Relaxed structures from a DFT study of Co at the coincidence interface of Cu(111) with Ta-terminated rock-salt TaN(111)

They can include metastable forms and reference structures, such as a clean host or a free molecule. Learned potentials proposed many of the starting structures, and made any amorphous part.

A periodic cell (CoCu90N27Ta36, net moment 1.9 μB), relaxed in r2SCAN with the first 31 atoms held:
154
Lattice="8.849 2.1896 0 -6.3207 6.5687 0 -0.1344 -0.0832 24.7872" pbc="T T T"
N 7.215 2.768 20.003
N 2.068 4.055 20.027
N 5.17 4.877 20.002
N -0.067 6.263 20.035
N 3.069 7.155 19.972
N 1.239 1.227 20.11
N 4.241 1.917 20.127
N -2.952 5.534 20.111
N -0.879 3.367 20.163
Ta 1.726 5.855 21.244
Ta 2.958 0.715 21.276
Ta 5.993 1.456 21.348
Ta 3.802 3.659 21.331
Ta 0.859 2.966 21.392
Ta -4.254 4.325 21.374
Ta -1.238 5.134 21.383
Ta -6.3 6.526 21.372
Ta -2.135 2.138 21.494
Cu 2.815 2.217 23.488
Cu 1.881 4.418 23.471
Cu -4.516 6.466 23.514
Cu 0.386 6.465 23.469
Cu 2.893 6.743 23.49
Cu -1.986 6.762 23.5
Cu 0.352 1.827 23.629
Cu 7.64 2.165 23.6
Cu 5.226 2.514 23.591
Cu -0.539 4.129 23.614
Cu -2.955 4.54 23.603
Cu 4.375 4.782 23.573
Cu -2.065 2.259 23.967
Cu 3.163 3.794 0.81
Cu -0.681 5.924 0.82
Cu -5.777 6.002 0.82
Cu 1.849 5.964 0.799
Cu 1.875 1.558 0.894
Cu 4.345 1.594 0.885
Cu 0.671 3.707 0.909
Cu -3.181 6.003 0.891
Cu 4.401 6.069 0.879
Cu 0.486 8.123 0.896
Cu -0.676 1.54 1.039
Cu -1.901 3.818 1.038
Cu 5.6 3.8 1.021
Cu 0.589 5.239 2.912
Cu 3.113 5.244 2.898
Cu 1.845 7.427 2.904
Cu 0.612 0.851 2.999
Cu 3.117 0.863 3.003
Cu 1.881 3.042 2.969
Cu 4.358 3.037 2.994
Cu 6.891 3.029 3.013
Cu -0.653 3.052 3.015
Cu -4.478 5.266 2.952
Cu -1.944 5.271 3.003
Cu 5.628 5.263 3.008
Cu -0.698 7.411 2.966
Cu -1.947 2.32 5.034
Cu 0.602 2.319 5.049
Cu 8.175 2.303 5.023
Cu -3.218 4.529 5.045
Cu -0.669 4.525 5.031
Cu 1.855 4.516 5.001
Cu 4.357 4.513 5.025
Cu 0.587 6.692 5.002
Cu 3.104 6.7 4.99
Cu 3.113 2.316 5.091
Cu 5.628 2.305 5.05
Cu -4.468 6.7 5.082
Cu -1.948 6.705 5.092
Cu -0.673 1.569 7.056
Cu -1.938 3.801 7.058
Cu 0.609 3.801 7.074
Cu 3.095 3.786 7.135
Cu 5.608 3.78 7.062
Cu -5.737 5.946 7.117
Cu -0.664 5.987 7.125
Cu 1.847 5.969 7.088
Cu 4.342 5.984 7.069
Cu 0.585 8.131 7.076
Cu 1.846 1.589 7.171
Cu 4.377 1.593 7.187
Cu -3.212 5.971 7.175
Cu -0.633 3.039 9.026
Cu 6.855 3.021 9.031
Cu 5.613 5.296 9.027
Cu 0.554 0.767 9.183
Cu 4.313 3.111 9.238
Cu 0.615 5.246 9.202
Cu -1.856 5.273 9.188
Cu 3.087 5.269 9.204
Cu 1.826 7.4 9.196
Cu 3.106 0.859 9.264
Cu 1.797 3.043 9.251
Cu -4.454 5.202 9.259
Cu -0.667 7.484 9.277
Cu -1.961 2.34 10.846
Cu 7.741 2.229 11.24
Cu 0.436 1.964 11.278
Cu 2.926 2.315 11.343
Cu -0.413 4.233 11.253
Cu -2.834 4.598 11.287
Cu 4.465 4.919 11.273
Cu -4.413 6.563 11.347
Co 5.378 2.674 11.435
Cu 1.998 4.519 11.382
Cu 0.489 6.549 11.386
Cu -1.884 6.849 11.359
Cu 2.98 6.846 11.392
Ta -1.995 2.309 13.311
Ta 0.193 0.155 13.453
Ta 3.099 0.875 13.54
Ta 5.988 1.515 13.521
Ta 1.008 3.063 13.526
Ta 3.9 3.691 13.498
Ta -4.114 4.528 13.494
Ta -1.157 5.257 13.512
Ta 1.801 5.934 13.678
N -0.35 1.826 14.739
N 5.661 3.324 14.683
N -2.405 3.958 14.736
N 1.443 7.796 14.72
N 3.63 5.463 14.779
N -4.506 6.205 14.788
N 2.622 2.493 14.937
N 0.377 4.617 14.888
N -1.626 6.886 14.939
Ta 2.22 4.326 15.965
Ta 0.212 6.465 15.991
Ta 7.247 2.803 16.148
Ta 3.062 7.17 16.141
Ta 1.228 1.192 16.174
Ta 4.464 2.156 16.18
Ta -0.888 3.36 16.194
Ta 5.245 4.937 16.155
Ta -2.962 5.554 16.173
N 3.089 0.856 17.177
N -1.119 5.266 17.249
N 1.012 3.043 17.257
N 3.75 3.801 17.421
N 1.738 5.873 17.489
N -0.276 7.957 17.474
N -0.025 -0.028 17.607
N -4.232 4.339 17.593
N -2.105 2.152 17.684
Ta -0.268 1.844 18.715
Ta 2.555 2.365 18.692
Ta 5.393 3.082 18.693
Ta -2.367 4.01 18.709
Ta 0.348 4.539 18.693
Ta -4.465 6.226 18.667
Ta -1.756 6.803 18.7
Ta 3.377 5.319 18.882
Ta 1.251 7.528 18.906

A periodic cell (CoCu90N27Ta36, net moment 1.7 μB), relaxed in r2SCAN with the first 31 atoms held:
154
Lattice="8.849 2.1896 0 -6.3207 6.5687 0 -0.1344 -0.0832 24.7872" pbc="T T T"
N 7.215 2.768 20.003
N 2.068 4.055 20.027
N 5.17 4.877 20.002
N -0.067 6.263 20.035
N 3.069 7.155 19.972
N 1.239 1.227 20.11
N 4.241 1.917 20.127
N -2.952 5.534 20.111
N -0.879 3.367 20.163
Ta 1.726 5.855 21.244
Ta 2.958 0.715 21.276
Ta 5.993 1.456 21.348
Ta 3.802 3.659 21.331
Ta 0.859 2.966 21.392
Ta -4.254 4.325 21.374
Ta -1.238 5.134 21.383
Ta -6.3 6.526 21.372
Ta -2.135 2.138 21.494
Cu 2.815 2.217 23.488
Cu 1.881 4.418 23.471
Cu -4.516 6.466 23.514
Cu 0.386 6.465 23.469
Cu 2.893 6.743 23.49
Cu -1.986 6.762 23.5
Cu 0.352 1.827 23.629
Cu 7.64 2.165 23.6
Cu 5.226 2.514 23.591
Cu -0.539 4.129 23.614
Cu -2.955 4.54 23.603
Cu 4.375 4.782 23.573
Cu -2.065 2.259 23.967
Cu 3.161 3.784 0.809
Cu -0.685 5.913 0.818
Cu 1.845 5.954 0.8
Cu 3.071 8.18 0.821
Cu 1.872 1.546 0.893
Cu 4.342 1.584 0.883
Cu 0.668 3.695 0.907
Cu -3.186 5.991 0.893
Cu 4.397 6.058 0.883
Cu 0.484 8.112 0.894
Cu -0.679 1.528 1.037
Cu -1.904 3.808 1.04
Cu 5.599 3.789 1.02
Cu 0.582 5.22 2.91
Cu 3.107 5.226 2.9
Cu 1.84 7.408 2.904
Cu 0.606 0.832 2.999
Cu 3.111 0.843 3
Cu -0.658 3.033 3.014
Cu 1.874 3.024 2.967
Cu 4.352 3.02 2.991
Cu 6.887 3.01 3.01
Cu -4.484 5.247 2.957
Cu 5.623 5.244 3.008
Cu -1.95 5.251 3.005
Cu -0.704 7.392 2.962
Cu -1.952 2.295 5.032
Cu 5.621 2.28 5.044
Cu 8.168 2.277 5.025
Cu -3.227 4.502 5.048
Cu -0.679 4.497 5.032
Cu 1.845 4.491 5
Cu 4.349 4.489 5.023
Cu 0.579 6.665 4.997
Cu 3.096 6.675 4.997
Cu 0.594 2.293 5.051
Cu 3.104 2.289 5.084
Cu -4.477 6.674 5.085
Cu -1.956 6.678 5.087
Cu -0.682 1.536 7.06
Cu -1.949 3.769 7.061
Cu 0.595 3.766 7.077
Cu 3.078 3.755 7.117
Cu 5.601 3.751 7.054
Cu -5.747 5.914 7.128
Cu 1.837 5.937 7.092
Cu -0.673 5.952 7.118
Cu 4.334 5.951 7.077
Cu 0.575 8.093 7.069
Cu 1.833 1.557 7.176
Cu 4.364 1.557 7.172
Cu -3.225 5.939 7.174
Cu -0.65 2.998 9.036
Cu 6.845 2.966 9.022
Cu 5.612 5.253 9.036
Cu 0.54 0.732 9.199
Cu 4.293 3.075 9.181
Cu -1.868 5.236 9.179
Cu 0.603 5.204 9.201
Cu 3.081 5.227 9.203
Cu 1.818 7.356 9.214
Cu 3.095 0.826 9.268
Cu 1.785 3.006 9.255
Cu -4.466 5.166 9.27
Cu -0.684 7.43 9.257
Cu -1.965 2.252 10.856
Cu 0.445 1.952 11.292
Cu 7.764 2.18 11.256
Cu 5.367 2.547 11.284
Cu -0.442 4.201 11.255
Cu -2.85 4.523 11.258
Cu 4.469 4.824 11.264
Cu 2.937 2.305 11.359
Cu 1.976 4.502 11.372
Cu -4.407 6.545 11.353
Cu 0.473 6.523 11.38
Cu -1.903 6.785 11.368
Co 3.025 6.786 11.442
Ta -1.945 2.369 13.322
Ta 0.216 0.18 13.453
Ta 5.991 1.521 13.536
Ta 1.018 3.081 13.535
Ta 3.896 3.719 13.519
Ta -4.103 4.546 13.459
Ta -1.141 5.266 13.52
Ta 3.097 0.883 13.56
Ta 1.832 5.97 13.637
N 5.686 3.349 14.648
N 1.449 7.806 14.685
N -0.337 1.837 14.757
N -2.402 3.981 14.755
N 3.645 5.488 14.763
N -4.499 6.192 14.813
N 2.624 2.503 14.943
N 0.403 4.646 14.915
N -1.619 6.891 14.942
Ta 2.247 4.34 15.984
Ta 0.219 6.503 16.014
Ta 4.476 2.17 16.149
Ta 7.242 2.789 16.136
Ta 5.239 4.929 16.143
Ta 3.019 7.149 16.131
Ta 1.236 1.198 16.191
Ta -0.882 3.37 16.197
Ta -2.945 5.567 16.203
N 3.104 0.876 17.185
N 1.014 3.054 17.262
N -1.1 5.27 17.256
N 3.758 3.787 17.431
N 1.73 5.87 17.508
N -0.295 7.974 17.495
N -0.026 -0.028 17.604
N -4.243 4.341 17.572
N -2.102 2.145 17.67
Ta -0.27 1.844 18.714
Ta 2.548 2.362 18.698
Ta 5.394 3.094 18.707
Ta -2.373 4.006 18.701
Ta 0.347 4.54 18.704
Ta -4.467 6.223 18.664
Ta -1.76 6.795 18.704
Ta 3.379 5.322 18.879
Ta 1.255 7.529 18.906

A periodic cell (CoCu90N27Ta36, net moment 2 μB), relaxed in r2SCAN with the first 31 atoms held:
154
Lattice="8.849 2.1896 0 -6.3207 6.5687 0 -0.1344 -0.0832 24.7872" pbc="T T T"
N 7.215 2.768 20.003
N 2.068 4.055 20.027
N 5.17 4.877 20.002
N -0.067 6.263 20.035
N 3.069 7.155 19.972
N 1.239 1.227 20.11
N 4.241 1.917 20.127
N -2.952 5.534 20.111
N -0.879 3.367 20.163
Ta 1.726 5.855 21.244
Ta 2.958 0.715 21.276
Ta 5.993 1.456 21.348
Ta 3.802 3.659 21.331
Ta 0.859 2.966 21.392
Ta -4.254 4.325 21.374
Ta -1.238 5.134 21.383
Ta -6.3 6.526 21.372
Ta -2.135 2.138 21.494
Cu 2.815 2.217 23.488
Cu 1.881 4.418 23.471
Cu -4.516 6.466 23.514
Cu 0.386 6.465 23.469
Cu 2.893 6.743 23.49
Cu -1.986 6.762 23.5
Cu 0.352 1.827 23.629
Cu 7.64 2.165 23.6
Cu 5.226 2.514 23.591
Cu -0.539 4.129 23.614
Cu -2.955 4.54 23.603
Cu 4.375 4.782 23.573
Cu -2.065 2.259 23.967
Cu 3.167 3.786 0.81
Cu -0.678 5.915 0.82
Cu -5.773 5.992 0.822
Cu 1.852 5.955 0.8
Cu 1.878 1.548 0.891
Cu 4.349 1.586 0.883
Cu 0.674 3.697 0.907
Cu -3.179 5.994 0.892
Cu 4.404 6.059 0.883
Cu 0.491 8.113 0.897
Cu -0.673 1.531 1.038
Cu -1.898 3.81 1.041
Cu 5.604 3.791 1.022
Cu 0.593 5.222 2.912
Cu 3.118 5.228 2.901
Cu 1.851 7.411 2.906
Cu 0.617 0.836 2.998
Cu 3.122 0.847 3
Cu -0.648 3.036 3.016
Cu 1.885 3.026 2.966
Cu 4.363 3.022 2.993
Cu 6.898 3.013 3.012
Cu -4.472 5.25 2.957
Cu 5.633 5.247 3.011
Cu -1.94 5.255 3.006
Cu -0.694 7.395 2.964
Cu -1.938 2.3 5.037
Cu 5.636 2.284 5.047
Cu 8.185 2.282 5.024
Cu -0.665 4.502 5.035
Cu 1.859 4.493 5
Cu 4.365 4.491 5.026
Cu 0.593 6.669 4.999
Cu 3.114 6.677 4.997
Cu 0.608 2.297 5.051
Cu 3.119 2.294 5.085
Cu -3.21 4.505 5.051
Cu -4.46 6.679 5.081
Cu -1.94 6.684 5.089
Cu -0.664 1.543 7.063
Cu -1.931 3.772 7.071
Cu 0.612 3.772 7.079
Cu 3.097 3.762 7.122
Cu 5.622 3.756 7.061
Cu -5.724 5.919 7.118
Cu 1.857 5.94 7.086
Cu -0.655 5.958 7.123
Cu 4.358 5.951 7.084
Cu 0.596 8.102 7.069
Cu 1.853 1.563 7.171
Cu 4.385 1.565 7.174
Cu -3.202 5.944 7.173
Cu -0.623 3.002 9.046
Cu 6.864 2.976 9.032
Cu 5.641 5.254 9.063
Cu 0.558 0.734 9.188
Cu 1.812 3.014 9.249
Cu 4.316 3.088 9.187
Cu -1.844 5.235 9.189
Cu 0.629 5.211 9.206
Cu 3.104 5.236 9.211
Cu 1.838 7.36 9.192
Cu 3.116 0.832 9.263
Cu -4.438 5.171 9.251
Cu -0.66 7.434 9.255
Co -1.916 2.255 10.896
Cu 7.769 2.175 11.247
Cu 0.487 1.933 11.281
Cu 2.963 2.3 11.349
Cu 5.383 2.561 11.288
Cu -0.393 4.193 11.263
Cu -2.81 4.531 11.278
Cu 4.504 4.851 11.292
Cu -4.381 6.525 11.344
Cu 2.023 4.499 11.386
Cu 0.499 6.513 11.389
Cu -1.878 6.796 11.36
Cu 3.009 6.802 11.382
Ta -1.962 2.369 13.335
Ta 0.215 0.162 13.448
Ta 3.097 0.874 13.545
Ta 5.992 1.513 13.532
Ta 1.018 3.073 13.523
Ta 3.896 3.708 13.524
Ta -4.093 4.547 13.478
Ta -1.141 5.27 13.512
Ta 1.816 5.951 13.673
N -0.333 1.829 14.74
N 5.685 3.335 14.65
N 1.451 7.807 14.703
N -2.405 3.984 14.757
N 3.643 5.484 14.762
N -4.499 6.201 14.806
N 2.62 2.494 14.938
N 0.397 4.631 14.907
N -1.62 6.892 14.937
Ta 2.244 4.332 15.98
Ta 0.216 6.487 15.998
Ta 7.251 2.802 16.137
Ta 5.234 4.922 16.144
Ta 3.045 7.159 16.14
Ta 1.231 1.198 16.181
Ta 4.468 2.168 16.153
Ta -0.88 3.364 16.197
Ta -2.953 5.564 16.198
N 3.099 0.873 17.181
N 1.016 3.05 17.26
N -1.105 5.267 17.254
N 3.754 3.788 17.435
N 1.733 5.872 17.496
N -0.287 7.971 17.477
N -0.028 -0.028 17.606
N -4.233 4.332 17.581
N -2.107 2.15 17.675
Ta -0.271 1.844 18.714
Ta 2.551 2.359 18.699
Ta 5.396 3.089 18.702
Ta -2.369 4.008 18.706
Ta 0.35 4.539 18.701
Ta -4.467 6.22 18.662
Ta -1.758 6.801 18.701
Ta 3.376 5.323 18.883
Ta 1.251 7.529 18.903

A periodic cell (CoCu90N27Ta36, net moment 1.7 μB), relaxed in r2SCAN with the first 31 atoms held:
154
Lattice="8.849 2.1896 0 -6.3207 6.5687 0 -0.1344 -0.0832 24.7872" pbc="T T T"
N 7.215 2.768 20.003
N 2.068 4.055 20.027
N 5.17 4.877 20.002
N -0.067 6.263 20.035
N 3.069 7.155 19.972
N 1.239 1.227 20.11
N 4.241 1.917 20.127
N -2.952 5.534 20.111
N -0.879 3.367 20.163
Ta 1.726 5.855 21.244
Ta 2.958 0.715 21.276
Ta 5.993 1.456 21.348
Ta 3.802 3.659 21.331
Ta 0.859 2.966 21.392
Ta -4.254 4.325 21.374
Ta -1.238 5.134 21.383
Ta -6.3 6.526 21.372
Ta -2.135 2.138 21.494
Cu 2.815 2.217 23.488
Cu 1.881 4.418 23.471
Cu -4.516 6.466 23.514
Cu 0.386 6.465 23.469
Cu 2.893 6.743 23.49
Cu -1.986 6.762 23.5
Cu 0.352 1.827 23.629
Cu 7.64 2.165 23.6
Cu 5.226 2.514 23.591
Cu -0.539 4.129 23.614
Cu -2.955 4.54 23.603
Cu 4.375 4.782 23.573
Cu -2.065 2.259 23.967
Cu 3.156 3.796 0.812
Cu -0.688 5.925 0.82
Cu -5.783 6.004 0.82
Cu 1.843 5.967 0.799
Cu 1.868 1.56 0.894
Cu 4.338 1.596 0.882
Cu 0.664 3.71 0.912
Cu -3.188 6.004 0.892
Cu 4.394 6.071 0.88
Cu 0.479 8.125 0.895
Cu -0.682 1.543 1.04
Cu -1.908 3.819 1.039
Cu 5.593 3.803 1.019
Cu 0.579 5.242 2.913
Cu 3.101 5.247 2.9
Cu 1.834 7.431 2.904
Cu 0.601 0.855 3
Cu 3.106 0.866 3.002
Cu 1.869 3.045 2.972
Cu 4.346 3.041 2.994
Cu 6.88 3.032 3.012
Cu -0.664 3.055 3.018
Cu -4.489 5.269 2.954
Cu -1.956 5.272 3.004
Cu 5.616 5.265 3.008
Cu -0.711 7.415 2.962
Cu -1.962 2.325 5.035
Cu 5.613 2.311 5.049
Cu 8.161 2.307 5.024
Cu -3.234 4.531 5.046
Cu -0.686 4.529 5.033
Cu 1.838 4.519 5.004
Cu 4.341 4.517 5.026
Cu 0.569 6.697 4.998
Cu 3.089 6.704 4.993
Cu 0.586 2.323 5.054
Cu 3.098 2.321 5.092
Cu -4.483 6.706 5.082
Cu -1.963 6.711 5.089
Cu -0.692 1.573 7.06
Cu -1.961 3.804 7.063
Cu 0.585 3.804 7.082
Cu 3.07 3.795 7.134
Cu 5.59 3.79 7.062
Cu -5.755 5.952 7.118
Cu -0.684 5.991 7.12
Cu 1.824 5.976 7.085
Cu 4.322 5.987 7.076
Cu 0.565 8.135 7.072
Cu 1.827 1.595 7.176
Cu 4.358 1.601 7.185
Cu -3.232 5.978 7.169
Cu -0.663 3.034 9.037
Cu 6.834 3.015 9.028
Cu 5.585 5.298 9.047
Cu 0.535 0.772 9.19
Cu 4.282 3.135 9.217
Cu 0.589 5.249 9.202
Cu -1.879 5.276 9.175
Cu 3.06 5.28 9.212
Cu 1.803 7.407 9.194
Cu 3.092 0.869 9.268
Cu 1.772 3.046 9.26
Cu -4.47 5.212 9.254
Cu -0.689 7.476 9.266
Cu -1.991 2.307 10.854
Cu -0.431 4.227 11.249
Cu 0.426 1.964 11.289
Cu 7.741 2.224 11.258
Cu 5.364 2.59 11.311
Cu -2.84 4.569 11.258
Co 4.431 4.884 11.349
Cu -4.405 6.567 11.35
Cu 2.93 2.325 11.36
Cu 1.974 4.52 11.373
Cu 0.484 6.551 11.396
Cu -1.889 6.821 11.366
Cu 2.985 6.844 11.371
Ta -1.943 2.354 13.316
Ta 0.211 0.159 13.463
Ta 1.023 3.073 13.525
Ta 3.911 3.723 13.489
Ta -4.097 4.517 13.455
Ta -1.14 5.266 13.515
Ta 3.098 0.872 13.555
Ta 5.999 1.514 13.555
Ta 1.826 5.938 13.668
N -0.332 1.828 14.746
N 5.68 3.346 14.653
N -2.405 3.975 14.743
N 1.461 7.793 14.713
N 3.649 5.477 14.776
N -4.489 6.188 14.796
N 2.622 2.493 14.943
N 0.395 4.633 14.9
N -1.629 6.885 14.939
Ta 2.236 4.335 15.972
Ta 0.205 6.487 15.995
Ta 7.243 2.798 16.14
Ta 5.243 4.928 16.147
Ta 3.061 7.171 16.142
Ta 1.238 1.192 16.174
Ta 4.475 2.162 16.158
Ta -0.881 3.362 16.193
Ta -2.953 5.559 16.195
N 3.099 0.869 17.18
N 1.016 3.045 17.259
N -1.103 5.265 17.252
N 3.756 3.789 17.427
N 1.735 5.877 17.488
N -0.284 7.965 17.484
N -0.03 -0.023 17.608
N -4.233 4.331 17.587
N -2.101 2.149 17.677
Ta -0.267 1.849 18.716
Ta 2.552 2.359 18.698
Ta 5.397 3.089 18.701
Ta -2.369 4.008 18.706
Ta 0.352 4.54 18.698
Ta -4.468 6.221 18.663
Ta -1.757 6.798 18.7
Ta 3.378 5.318 18.88
Ta 1.254 7.526 18.903

A periodic cell (CoCu90N27Ta36, net moment 1.5 μB), relaxed in r2SCAN with the first 31 atoms held:
154
Lattice="8.849 2.1896 0 -6.3207 6.5687 0 -0.1344 -0.0832 24.7872" pbc="T T T"
N 7.215 2.768 20.003
N 2.068 4.055 20.027
N 5.17 4.877 20.002
N -0.067 6.263 20.035
N 3.069 7.155 19.972
N 1.239 1.227 20.11
N 4.241 1.917 20.127
N -2.952 5.534 20.111
N -0.879 3.367 20.163
Ta 1.726 5.855 21.244
Ta 2.958 0.715 21.276
Ta 5.993 1.456 21.348
Ta 3.802 3.659 21.331
Ta 0.859 2.966 21.392
Ta -4.254 4.325 21.374
Ta -1.238 5.134 21.383
Ta -6.3 6.526 21.372
Ta -2.135 2.138 21.494
Cu 2.815 2.217 23.488
Cu 1.881 4.418 23.471
Cu -4.516 6.466 23.514
Cu 0.386 6.465 23.469
Cu 2.893 6.743 23.49
Cu -1.986 6.762 23.5
Cu 0.352 1.827 23.629
Cu 7.64 2.165 23.6
Cu 5.226 2.514 23.591
Cu -0.539 4.129 23.614
Cu -2.955 4.54 23.603
Cu 4.375 4.782 23.573
Cu -2.065 2.259 23.967
Cu 3.157 3.783 0.811
Cu -0.688 5.911 0.818
Cu 1.842 5.952 0.8
Cu 3.068 8.178 0.823
Cu 1.869 1.544 0.892
Cu 4.339 1.583 0.883
Cu 0.664 3.694 0.908
Cu -3.189 5.99 0.894
Cu 4.393 6.055 0.885
Cu 0.48 8.11 0.894
Cu -0.682 1.527 1.038
Cu -1.908 3.806 1.041
Cu 5.595 3.788 1.02
Cu 0.577 5.218 2.91
Cu 3.1 5.224 2.903
Cu 1.834 7.407 2.905
Cu 0.601 0.831 3.001
Cu 3.105 0.842 3.002
Cu -0.664 3.031 3.016
Cu 1.868 3.02 2.967
Cu 4.347 3.017 2.992
Cu 6.882 3.008 3.011
Cu -4.489 5.245 2.958
Cu -1.956 5.25 3.005
Cu 5.617 5.241 3.01
Cu -0.71 7.39 2.961
Cu -1.96 2.292 5.035
Cu 5.614 2.276 5.046
Cu 8.162 2.274 5.027
Cu -3.233 4.499 5.049
Cu -0.686 4.496 5.033
Cu 1.836 4.485 5.001
Cu 4.342 4.485 5.025
Cu 0.572 6.663 4.997
Cu 3.089 6.673 4.998
Cu 0.586 2.29 5.055
Cu 3.095 2.287 5.088
Cu -4.484 6.673 5.087
Cu -1.964 6.676 5.087
Cu -0.692 1.531 7.065
Cu 5.595 3.745 7.058
Cu -1.958 3.764 7.063
Cu 0.583 3.761 7.082
Cu 3.067 3.754 7.122
Cu -0.683 5.949 7.117
Cu 1.828 5.931 7.086
Cu 4.325 5.947 7.077
Cu 0.568 8.09 7.073
Cu 3.093 8.102 7.131
Cu 1.821 1.554 7.182
Cu 4.355 1.555 7.173
Cu -3.233 5.938 7.173
Cu -0.664 2.99 9.041
Cu 6.84 2.957 9.035
Cu 5.597 5.25 9.04
Cu 0.52 0.722 9.219
Cu 4.281 3.077 9.181
Cu -1.88 5.233 9.178
Cu 0.59 5.197 9.197
Cu 3.07 5.225 9.207
Cu 1.805 7.349 9.208
Cu 3.084 0.828 9.267
Cu 1.772 3.003 9.26
Cu -4.469 5.166 9.259
Cu -0.694 7.428 9.257
Cu -1.986 2.249 10.857
Cu 0.425 1.953 11.296
Co 7.747 2.162 11.325
Cu 5.345 2.563 11.279
Cu -0.443 4.197 11.251
Cu -2.847 4.532 11.267
Cu 4.456 4.851 11.288
Cu 2.923 2.303 11.364
Cu 1.975 4.495 11.386
Cu -4.411 6.543 11.35
Cu 0.477 6.511 11.37
Cu -1.9 6.792 11.362
Cu 2.999 6.804 11.379
Ta -1.929 2.367 13.316
Ta 0.195 0.17 13.417
Ta 6.027 1.528 13.504
Ta 1.025 3.079 13.54
Ta 3.905 3.704 13.531
Ta -4.085 4.556 13.484
Ta -1.133 5.27 13.515
Ta 3.106 0.87 13.559
Ta 1.819 5.966 13.66
N 5.7 3.338 14.639
N 3.642 5.485 14.743
N 1.459 7.813 14.716
N -0.322 1.825 14.753
N -2.395 3.975 14.751
N -4.504 6.205 14.813
N 2.626 2.487 14.944
N 0.415 4.638 14.914
N -1.604 6.894 14.938
Ta 2.265 4.327 15.988
Ta 0.229 6.486 16.005
Ta 4.477 2.174 16.148
Ta 7.244 2.803 16.136
Ta 5.227 4.918 16.138
Ta 3.046 7.144 16.138
Ta 1.25 1.198 16.198
Ta -0.877 3.365 16.198
Ta -2.949 5.558 16.189
N 3.117 0.865 17.184
N 1.018 3.055 17.259
N -1.105 5.267 17.257
N 3.759 3.783 17.451
N 1.737 5.864 17.503
N -0.288 7.97 17.476
N -0.027 -0.032 17.596
N -4.227 4.332 17.585
N -2.109 2.158 17.671
Ta -0.272 1.84 18.712
Ta 2.544 2.355 18.696
Ta 5.406 3.085 18.705
Ta -2.365 4.011 18.707
Ta 0.353 4.537 18.701
Ta -4.467 6.222 18.662
Ta -1.756 6.799 18.706
Ta 3.377 5.328 18.887
Ta 1.251 7.529 18.898
